Relaxed structures: I4/mcm Nb5Si3(100) on P-6m2 MoP(10-10)

2 cells of Nb5Si3(100) on 10 of MoP(10-10), with [010] along [1-21-9]; the film is strained by +1.2% and +0.1% in the plane and −0.2% along its normal. The learned potential PET-MAD placed the film on the substrate, for up to three pairs of terminations. DFT then relaxed up to 6 Å on each side of the interface, with the rest of the substrate held and the rest of the film rigid, and the same atoms of each slab alone.

The strained slab of I4/mcm Nb5Si3(100) alone (60 Nb and 36 Si atoms), relaxed in r2SCAN+rVV10:
96
Lattice="-9.5399 3.2292 0 -3.18 -9.6876 0 0 0 26.88" pbc="T T F"
Si -8.217 -7.189 6.483
Si -4.496 -5.733 6.484
Si -6.627 -2.345 6.483
Si -2.905 -0.888 6.484
Nb -10.655 -6.344 7.161
Nb -11.597 -3.347 7.161
Nb -9.065 -1.5 7.161
Nb -10.007 1.497 7.161
Nb -5.979 -7.926 7.513
Nb -6.734 -4.995 7.513
Nb -4.389 -3.083 7.513
Nb -5.144 -0.151 7.513
Si -3.496 -8.781 8.115
Si -9.217 -4.139 8.116
Si -1.906 -3.937 8.115
Si -7.627 0.704 8.116
Nb -8.889 -6.95 9.04
Nb -3.824 -5.972 9.04
Nb -7.299 -2.106 9.04
Nb -2.234 -1.128 9.04
Si -6.356 -6.461 9.719
Si -5.561 -4.039 9.713
Si -4.766 -1.617 9.719
Si -3.971 0.805 9.712
Nb -11.127 -4.846 9.821
Nb -10.332 -2.424 9.815
Nb -9.536 -0.002 9.821
Nb -8.742 2.42 9.815
Nb -4.675 -8.374 10.548
Nb -8.038 -4.548 10.549
Nb -3.084 -3.53 10.548
Nb -6.448 0.296 10.549
Si -9.951 -6.583 11.44
Si -2.761 -6.34 11.44
Si -8.361 -1.739 11.44
Si -1.171 -1.496 11.44
Nb -7.485 -7.428 11.965
Nb -5.226 -5.492 11.964
Nb -5.895 -2.584 11.965
Nb -3.636 -0.649 11.964
Nb -12.255 -5.817 12.583
Nb -9.998 -3.878 12.583
Nb -10.665 -0.973 12.583
Nb -8.409 0.966 12.583
Si -5.188 -8.201 13.131
Si -7.524 -4.72 13.131
Si -3.598 -3.357 13.131
Si -5.934 0.124 13.131
Nb -9.435 -6.758 14.013
Nb -3.279 -6.161 14.013
Nb -7.845 -1.914 14.013
Nb -1.69 -1.318 14.013
Nb -6.356 -6.46 14.772
Si -11.127 -4.843 14.774
Nb -5.562 -4.038 14.781
Si -10.331 -2.421 14.778
Nb -4.766 -1.616 14.772
Si -9.537 0 14.774
Nb -3.972 0.805 14.781
Si -8.741 2.422 14.778
Nb -4.076 -8.582 15.538
Nb -8.639 -4.335 15.539
Nb -2.486 -3.739 15.538
Nb -7.049 0.509 15.539
Si -8.312 -7.15 16.433
Si -4.402 -5.775 16.432
Si -6.722 -2.306 16.433
Si -2.812 -0.931 16.432
Nb -10.792 -6.297 16.946
Nb -11.457 -3.39 16.947
Nb -9.202 -1.453 16.946
Nb -9.867 1.454 16.947
Nb -6.032 -7.909 17.631
Nb -6.68 -5.01 17.632
Nb -4.442 -3.065 17.631
Nb -5.09 -0.166 17.632
Si -3.546 -8.764 18.075
Si -9.161 -4.151 18.075
Si -1.956 -3.92 18.075
Si -7.571 0.693 18.075
Nb -8.832 -6.973 19.018
Nb -3.872 -5.943 19.015
Nb -7.242 -2.129 19.018
Nb -2.282 -1.099 19.015
Nb -11.121 -4.841 19.695
Nb -10.331 -2.423 19.696
Nb -9.531 0.003 19.695
Nb -8.741 2.421 19.696
Si -6.351 -6.457 19.923
Si -5.559 -4.038 19.916
Si -4.761 -1.614 19.923
Si -3.97 0.806 19.916
Nb -4.551 -8.402 20.339
Nb -8.161 -4.515 20.339
Nb -2.961 -3.558 20.339
Nb -6.571 0.329 20.339
